Relaxed structures: Im-3m K(110) on F-43m InP(110)

4 cells of K(110) on 3 of InP(110), with [1-10] along [1-1-2]; the film is strained by −3.9% and −3.9% in the plane and +1.8% along its normal. The learned potential PET-MAD placed the film on the substrate, for up to three pairs of terminations. DFT then relaxed up to 6 Å on each side of the interface, with the rest of the substrate held and the rest of the film rigid, and the same atoms of each slab alone.

The interface (In33K16P33), relaxed in r2SCAN+rVV10:
82
Lattice="4.162 5.886 0 -8.3241 5.886 0 0 0 48" pbc="T T F"
P -2.083 4.235 6.531
P 2.079 4.235 6.531
P -2.083 10.121 6.531
In -4.165 5.468 7.191
In -0.003 5.468 7.191
In -4.165 11.354 7.191
In -2.078 2.93 8.751
In -6.24 8.816 8.751
In -2.078 8.816 8.751
P 0.002 1.466 8.851
P -4.16 7.352 8.851
P 0.002 7.352 8.851
P -2.08 4.383 10.885
P 2.082 4.383 10.885
In -4.16 5.865 10.945
In 0.002 5.865 10.945
P -2.08 10.269 10.885
In -4.16 11.752 10.945
P 0 1.472 12.991
In -2.081 2.943 12.991
In 2.081 2.943 12.991
P -4.162 7.357 12.991
P 0 7.357 12.991
In -2.081 8.829 12.991
In 0 0 15.072
P -6.243 4.414 15.072
P -2.081 4.415 15.072
P 2.081 4.415 15.072
In -4.162 5.886 15.072
In 0 5.886 15.072
P 0 1.472 17.153
In -2.081 2.943 17.153
In 2.081 2.943 17.153
P -4.162 7.357 17.153
P 0 7.357 17.153
In -2.081 8.829 17.153
In 0 0 19.234
P -6.243 4.414 19.234
P -2.081 4.415 19.234
P 2.081 4.415 19.234
In -4.162 5.886 19.234
In 0 5.886 19.234
P 0 1.472 21.315
In -2.081 2.943 21.315
In 2.081 2.943 21.315
P -4.162 7.357 21.315
P 0 7.357 21.315
In -2.081 8.829 21.315
P -2.072 4.392 23.405
P 2.062 4.377 23.424
In -4.157 5.856 23.352
In -0.002 5.886 23.403
P -2.087 10.278 23.42
In -4.18 11.741 23.361
P -4.181 7.402 25.413
P -0.052 1.441 25.472
In -2.144 2.97 25.539
P 0.037 7.26 25.518
In -1.99 8.75 25.484
In 2.008 2.955 25.561
In -4.117 5.474 26.989
In -4.191 11.197 26.982
P -2.027 4.369 27.685
P -2.04 10.153 27.697
P 2.029 4.247 27.766
In -0.025 6.165 27.924
K -0.17 2.2 28.904
K -4.009 8.204 29.279
K -4.057 3.282 29.935
K 1.428 5.139 30.855
K -6.403 5.615 32.919
K -1.99 6.87 33.751
K -1.788 2.462 33.965
K 2.482 3.712 34.423
K 0.351 0.987 37.789
K -3.811 3.93 37.789
K 0.351 5.402 37.789
K -3.811 8.345 37.789
K -1.729 2.458 41.6
K 2.433 3.929 41.6
K -5.891 5.401 41.6
K -1.729 6.872 41.6

The strained slab of Im-3m K(110) alone (K16), relaxed in r2SCAN+rVV10:
16
Lattice="4.162 5.886 0 -8.3241 5.886 0 0 0 25.6" pbc="T T F"
K 0.346 0.919 7.115
K -3.81 3.859 7.108
K 0.353 5.334 7.103
K -3.819 8.279 7.109
K -1.695 2.47 10.939
K 2.463 3.945 10.937
K -5.855 5.41 10.933
K -1.699 6.888 10.938
K 0.372 0.996 14.686
K -3.79 3.939 14.686
K 0.372 5.411 14.686
K -3.79 8.354 14.686
K -1.707 2.466 18.497
K 2.455 3.938 18.497
K -5.869 5.409 18.497
K -1.707 6.881 18.497
